Relaxed structures from a DFT study of interstitial H near the interface of pseudomorphic Si0.5Ge0.5 on Si(001)

They can include metastable forms and reference structures, such as a clean host or a free molecule. Learned potentials proposed many of the starting structures, and made any amorphous part.

A periodic cell (Ge120HSi360, net moment 1 μB), relaxed in HSE06:
481
Lattice="12.174 12.174 0 -12.174 12.174 0 0 0 33.1968" pbc="T T T"
Si -0.585 1.811 0.68
Ge -1.83 5.467 0.668
Ge 1.832 6.668 0.715
Si -6.709 7.966 0.687
Si 5.46 7.968 0.681
Ge -3.059 9.16 0.701
Ge 9.115 9.161 0.699
Ge 0.627 10.31 0.699
Si -7.905 11.573 0.725
Si 4.272 11.568 0.729
Ge -4.267 12.765 0.685
Ge 7.909 12.766 0.694
Si -0.582 13.989 0.671
Si -9.13 15.195 0.731
Si 3.052 15.188 0.726
Si -5.503 16.437 0.666
Si 6.673 16.438 0.671
Ge -1.83 17.644 0.663
Ge 1.837 18.84 0.712
Ge 0.631 22.488 0.692
Ge 6.063 6.11 2.039
Ge -1.178 3.623 2.101
Si 2.411 4.813 2.111
Ge -6.1 6.11 2.051
Ge -2.387 7.315 2.131
Si 1.226 8.495 2.123
Si -7.278 9.765 2.094
Si 4.898 9.759 2.1
Si -3.696 10.959 2.124
Si 8.478 10.955 2.131
Ge -12.151 12.185 2.119
Ge 0.026 12.194 2.111
Si -8.521 13.382 2.109
Si 3.656 13.376 2.111
Ge -4.93 14.62 2.101
Ge 7.248 14.624 2.11
Ge -1.177 15.8 2.093
Si 2.424 16.982 2.101
Ge -2.388 19.49 2.125
Si 1.238 20.676 2.11
Si 0.625 4.257 3.521
Ge 4.226 5.475 3.498
Ge -4.276 6.728 3.527
Si -0.536 7.878 3.519
Ge -9.114 9.152 3.506
Ge 3.054 9.151 3.506
Si -5.493 10.364 3.51
Si 6.687 10.354 3.52
Ge 10.311 11.543 3.522
Ge -1.859 11.555 3.506
Si -10.308 12.791 3.512
Si 1.866 12.788 3.512
Si -6.733 13.964 3.518
Si 5.445 13.958 3.519
Ge -3.049 15.204 3.51
Ge 9.125 15.21 3.525
Si 0.639 16.421 3.503
Ge 4.231 17.647 3.499
Ge -4.289 18.907 3.508
Si -0.526 20.062 3.496
Si 0.053 18.247 4.841
Ge 1.223 2.428 4.944
Si 0.024 6.064 4.887
Si 3.641 7.307 4.896
Si -4.889 8.565 4.894
Si 7.296 8.55 4.909
Ge -1.18 9.7 4.906
Si -9.702 11.011 4.899
Si 2.467 11.006 4.903
Si -6.094 12.172 4.898
Si 6.081 12.163 4.902
Ge 1.223 14.599 4.941
Ge -7.314 15.794 4.944
Ge 4.861 15.788 4.942
Ge -3.702 17.044 4.931
Si 3.647 19.48 4.899
Ge -1.178 21.85 4.922
Ge -3.679 4.87 4.968
Ge -2.45 13.382 4.992
Ge 9.723 13.378 5
Ge -1.761 17.619 6.243
Ge -1.781 5.48 6.348
Ge 1.843 6.657 6.314
Ge -6.698 7.9 6.289
Ge 5.464 7.909 6.284
Ge -3.054 9.093 6.322
Ge 0.647 10.417 6.334
Si -7.906 11.598 6.277
Si 4.263 11.601 6.277
Si -4.33 12.796 6.326
Si 7.853 12.76 6.333
Ge 1.843 18.838 6.309
Ge 0.651 22.607 6.327
Si -0.599 1.818 6.378
Si 3.035 3.055 6.367
Si -0.595 13.978 6.375
Si 3.034 15.233 6.364
Si -5.492 16.397 6.356
Si 6.687 16.378 6.355
Ge -3.028 21.185 6.355
Si -1.186 3.628 7.726
Ge 6.056 6.058 7.748
Ge 1.202 8.522 7.737
Ge -7.312 9.78 7.7
Ge 4.848 9.783 7.7
Ge 8.563 10.944 7.734
Ge -3.621 10.995 7.721
Ge -8.516 13.389 7.746
Ge 3.654 13.394 7.744
Si -4.915 14.592 7.716
Si 7.263 14.569 7.719
Si -1.183 15.809 7.69
Si 2.463 17.028 7.746
Ge 1.226 20.72 7.726
Si 0.008 0.044 7.787
Si 2.457 4.846 7.75
Si -2.456 7.282 7.758
Si 0.011 12.209 7.785
Ge 6.084 18.218 7.753
Si -2.37 19.226 7.945
H -1.955 17.939 8.782
Si -4.254 6.697 9.123
Si -1.793 11.561 9.141
Si 10.381 11.561 9.145
Si -6.691 14.046 9.148
Si 5.479 14.047 9.148
Ge -3.048 15.222 9.063
Ge 9.123 15.194 9.077
Ge 0.615 16.436 9.143
Ge 0.623 4.24 9.161
Si 4.233 5.441 9.158
Ge -0.651 7.91 9.183
Ge -9.125 9.16 9.185
Ge 3.031 9.159 9.181
Ge -5.468 10.377 9.152
Ge 6.69 10.384 9.156
Si -10.355 12.8 9.163
Si 1.815 12.806 9.162
Si 4.242 17.622 9.151
Si -4.33 18.886 9.166
Ge -0.583 20.146 9.224
Ge -3.662 4.875 10.517
Si -9.771 11.006 10.538
Si 2.398 11.009 10.536
Ge -2.439 13.38 10.541
Si -7.347 15.815 10.543
Si 4.829 15.822 10.536
Ge -3.7 17.055 10.53
Si 1.263 2.418 10.577
Si 0.032 6.082 10.564
Ge 3.655 7.268 10.585
Ge -4.86 8.502 10.565
Ge 7.285 8.527 10.589
Si -1.263 9.764 10.553
Ge -6.065 12.245 10.578
Ge 6.103 12.251 10.581
Ge 9.732 13.366 10.553
Si 1.258 14.609 10.563
Si 0.05 18.277 10.567
Ge 3.66 19.439 10.586
Si -1.256 21.967 10.578
Ge -1.805 5.496 11.947
Ge 0.582 10.373 11.936
Ge -1.812 17.684 11.925
Ge -0.573 1.808 11.974
Si 3.047 3.051 11.963
Si 1.817 6.639 11.971
Si -6.681 7.887 11.971
Si 5.474 7.888 11.989
Si -3.05 9.191 11.96
Si 9.121 9.193 11.965
Ge -7.958 11.611 11.954
Ge 4.21 11.609 11.955
Si -4.235 12.804 12.008
Si 7.934 12.8 12.014
Ge -0.573 13.992 11.967
Si 3.047 15.23 11.956
Ge -5.521 16.381 11.979
Ge 6.663 16.399 11.956
Si 1.83 18.804 11.984
Ge 0.595 22.554 11.955
Ge 1.214 8.49 13.34
Ge -7.287 9.732 13.341
Ge 1.221 20.66 13.344
Ge -1.217 3.658 13.413
Si 2.433 4.851 13.367
Ge 6.051 6.076 13.422
Ge -2.484 7.347 13.365
Ge 4.876 9.735 13.352
Si -3.613 10.989 13.354
Si 8.559 10.988 13.361
Si -0.02 12.162 13.385
Si 12.16 12.163 13.402
Si -8.528 13.439 13.358
Si 3.642 13.441 13.352
Si -4.847 14.59 13.393
Si 7.331 14.603 13.381
Ge -1.221 15.846 13.399
Si 2.442 17.021 13.375
Ge 6.057 18.254 13.416
Ge -2.485 19.52 13.365
Ge 1.824 12.797 14.745
Si 0.637 4.278 14.765
Si 4.206 5.455 14.803
Si -4.267 6.667 14.794
Ge -0.635 7.953 14.807
Ge 3.054 9.081 14.803
Ge -5.438 10.385 14.77
Ge 6.733 10.384 14.774
Si -1.819 11.565 14.758
Si 10.354 11.563 14.764
Ge -10.345 12.799 14.755
Ge -6.697 14.003 14.789
Ge 5.478 14.011 14.777
Si -3.074 15.246 14.778
Si 9.098 15.242 14.783
Si 0.634 16.454 14.76
Si 4.217 17.626 14.804
Si -4.269 18.842 14.793
Ge -0.634 20.127 14.806
Ge 3.065 21.253 14.798
Ge 1.22 2.474 16.202
Si -3.66 4.868 16.17
Ge 0.01 6.074 16.197
Si 3.65 7.252 16.204
Ge -4.858 8.499 16.194
Ge 7.314 8.498 16.196
Si -1.233 9.794 16.191
Ge -9.731 10.953 16.208
Ge 2.436 10.958 16.207
Si -6.093 12.176 16.204
Si 6.08 12.183 16.199
Ge -2.45 13.399 16.16
Ge 9.722 13.397 16.165
Ge 1.216 14.647 16.194
Si -7.312 15.848 16.184
Si 4.866 15.847 16.184
Si -3.66 17.042 16.169
Ge 0.01 18.248 16.196
Si 3.655 19.425 16.202
Si -1.233 21.965 16.193
Si -5.483 16.447 17.54
Si 6.693 16.446 17.542
Si -0.622 1.836 17.582
Si -1.855 5.46 17.563
Si 1.845 6.7 17.591
Si -6.719 7.894 17.571
Si 5.453 7.895 17.571
Si -3.019 9.146 17.574
Si 0.576 10.36 17.577
Si -7.886 11.569 17.586
Si 4.286 11.573 17.58
Si -4.286 12.779 17.569
Si 7.886 12.779 17.57
Si -0.622 14.01 17.58
Si -9.095 15.234 17.581
Si 3.076 15.234 17.575
Si -1.855 17.634 17.562
Si 1.847 18.873 17.588
Si -3.02 21.319 17.576
Si 0.579 22.531 17.576
Si -0.008 0.01 18.933
Si -1.233 3.654 18.936
Si 2.445 4.872 18.944
Si -2.427 7.304 18.918
Si 1.209 8.531 18.927
Si -7.306 9.729 18.929
Si 4.867 9.733 18.926
Si -3.659 10.961 18.929
Si 8.514 10.96 18.929
Si -0.01 12.186 18.935
Si -8.511 13.397 18.933
Si 3.661 13.399 18.93
Si -4.879 14.619 18.912
Si 7.296 14.619 18.915
Si -1.233 15.828 18.935
Si 2.445 17.045 18.941
Si -6.086 18.257 18.927
Si 6.089 18.256 18.927
Si -2.427 19.476 18.918
Si 1.211 20.703 18.926
Si 0.605 4.261 20.285
Si 4.268 5.48 20.299
Si -4.258 6.7 20.279
Si -0.608 7.906 20.287
Si -9.137 9.137 20.287
Si 3.037 9.14 20.285
Si -5.48 10.34 20.288
Si 6.693 10.341 20.287
Si -1.835 11.572 20.291
Si 10.34 11.572 20.289
Si -10.347 12.788 20.283
Si 1.827 12.789 20.282
Si -6.691 14.008 20.291
Si 5.481 14.009 20.29
Si -3.058 15.218 20.288
Si 9.117 15.217 20.289
Si 0.605 16.435 20.283
Si 4.268 17.652 20.297
Si -4.258 18.874 20.279
Si -0.607 20.079 20.287
Si 1.214 2.437 21.644
Si -3.655 4.875 21.643
Si 0.002 6.085 21.648
Si 3.652 7.311 21.644
Si -4.868 8.519 21.647
Si 7.306 8.519 21.647
Si -1.222 9.738 21.64
Si -9.742 10.962 21.645
Si 2.432 10.964 21.645
Si -6.087 12.174 21.641
Si 6.087 12.174 21.64
Si -2.444 13.395 21.649
Si 9.731 13.394 21.649
Si 1.214 14.611 21.643
Si -3.655 17.048 21.643
Si 0.002 18.258 21.648
Si 3.652 19.483 21.644
Si -1.221 21.912 21.639
Si -7.302 15.828 21.655
Si 4.872 15.828 21.655
Si -0.612 1.828 23.003
Si 3.04 3.045 23.004
Si -1.827 5.478 23.003
Si 1.828 6.698 23.004
Si -6.696 7.914 23.004
Si 5.478 7.915 23.004
Si -3.043 9.129 23.005
Si 9.131 9.129 23.004
Si 0.604 10.35 23
Si -7.914 11.569 23.001
Si 4.26 11.569 23.001
Si -4.265 12.78 23.007
Si 7.909 12.78 23.006
Si -0.613 14.002 23.002
Si 3.04 15.219 23.004
Si -5.476 16.439 23.009
Si 6.698 16.438 23.009
Si -1.827 17.651 23.003
Si 1.828 18.87 23.005
Si 0.604 22.523 23
Si -1.218 3.653 24.363
Si 2.434 4.871 24.363
Si -6.088 6.089 24.365
Si 6.086 6.09 24.365
Si -2.434 7.303 24.363
Si 1.214 8.524 24.36
Si -7.305 9.741 24.359
Si 4.869 9.742 24.359
Si -3.654 10.954 24.364
Si 8.521 10.954 24.363
Si -0.005 12.175 24.361
Si 12.17 12.175 24.361
Si -8.523 13.393 24.36
Si 3.65 13.393 24.36
Si -4.869 14.609 24.364
Si 7.305 14.608 24.363
Si -1.218 15.827 24.364
Si 2.434 17.044 24.363
Si -2.434 19.477 24.363
Si 1.215 20.698 24.36
Si -3.042 3.04 25.722
Si 0.607 4.265 25.721
Si 4.26 5.477 25.721
Si -4.26 6.693 25.723
Si -0.61 7.914 25.723
Si -9.132 9.132 25.715
Si 3.042 9.132 25.716
Si -5.48 10.345 25.72
Si 6.694 10.345 25.72
Si -1.829 11.565 25.723
Si 10.346 11.565 25.722
Si -10.35 12.786 25.717
Si 1.824 12.786 25.717
Si -6.697 14.001 25.718
Si 5.477 14 25.718
Si -3.042 15.214 25.723
Si 0.608 16.439 25.722
Si 4.26 17.65 25.722
Si -4.259 18.868 25.723
Si -0.609 20.088 25.723
Si 1.218 2.439 27.077
Si -3.652 4.865 27.082
Si -0.001 6.089 27.083
Si 3.647 7.304 27.074
Si -4.871 8.519 27.079
Si 7.303 8.52 27.079
Si -1.22 9.74 27.082
Si -9.739 10.959 27.072
Si 2.434 10.959 27.072
Si -6.089 12.173 27.075
Si 6.086 12.173 27.075
Si -2.434 13.39 27.084
Si 9.74 13.39 27.083
Si 1.219 14.612 27.078
Si -7.303 15.825 27.079
Si 4.872 15.823 27.08
Si -3.652 17.039 27.082
Si -0.001 18.264 27.083
Si 3.648 19.478 27.073
Si -1.22 21.914 27.082
Si -0.604 1.827 28.438
Si 3.045 3.046 28.436
Si -1.827 5.475 28.441
Si 1.826 6.699 28.44
Si -6.699 7.904 28.43
Si 5.474 7.905 28.431
Si -3.049 9.131 28.441
Si 9.126 9.131 28.441
Si 0.611 10.352 28.432
Si -7.915 11.565 28.432
Si 4.259 11.565 28.432
Si -4.266 12.781 28.437
Si 7.909 12.78 28.436
Si -0.603 14 28.439
Si 3.046 15.218 28.438
Si -5.478 16.428 28.441
Si 6.697 16.427 28.441
Si -1.826 17.65 28.441
Si 1.827 18.874 28.44
Si 0.612 22.527 28.433
Si -1.213 3.648 29.8
Si 2.439 4.872 29.797
Si 6.079 6.08 29.793
Si -2.444 7.301 29.797
Si 1.217 8.531 29.794
Si -7.306 9.732 29.781
Si 4.867 9.733 29.782
Si -3.656 10.96 29.799
Si 8.518 10.96 29.798
Si -12.161 12.177 29.796
Si 0.014 12.176 29.797
Si -8.523 13.392 29.791
Si 3.652 13.39 29.794
Si -4.875 14.6 29.803
Si 7.301 14.599 29.803
Si -1.212 15.823 29.799
Si 2.442 17.047 29.796
Si 6.081 18.253 29.793
Si -2.444 19.475 29.796
Si 1.219 20.705 29.794
Si -0.614 7.916 31.142
Si -5.491 10.345 31.146
Si 6.684 10.347 31.146
Si -1.818 11.571 31.143
Si 10.356 11.572 31.143
Si -0.612 20.091 31.141
Si 0.62 4.251 31.155
Si 4.26 5.478 31.166
Si -4.276 6.692 31.155
Si -9.123 9.133 31.152
Si 3.048 9.133 31.151
Si -10.335 12.781 31.165
Si 1.84 12.776 31.168
Si -6.709 14 31.161
Si 5.469 13.997 31.162
Si -3.042 15.208 31.153
Si 9.132 15.207 31.155
Si 0.623 16.425 31.153
Si 4.263 17.651 31.166
Si -4.276 18.867 31.154
Si 1.237 2.43 32.532
Si -3.689 4.851 32.5
Si 0.006 6.088 32.481
Si 3.666 7.319 32.514
Si -4.896 8.521 32.506
Si 7.277 8.522 32.505
Si -1.219 9.745 32.492
Si -9.696 10.96 32.52
Si 2.477 10.955 32.527
Si -6.12 12.161 32.506
Si 6.057 12.159 32.511
Si -2.405 13.392 32.513
Si 9.769 13.391 32.517
Si 1.241 14.605 32.528
Si -7.33 15.819 32.532
Si 4.85 15.817 32.531
Si -3.69 17.025 32.497
Si 0.009 18.263 32.479
Si 3.672 19.491 32.515
Si -1.218 21.92 32.49
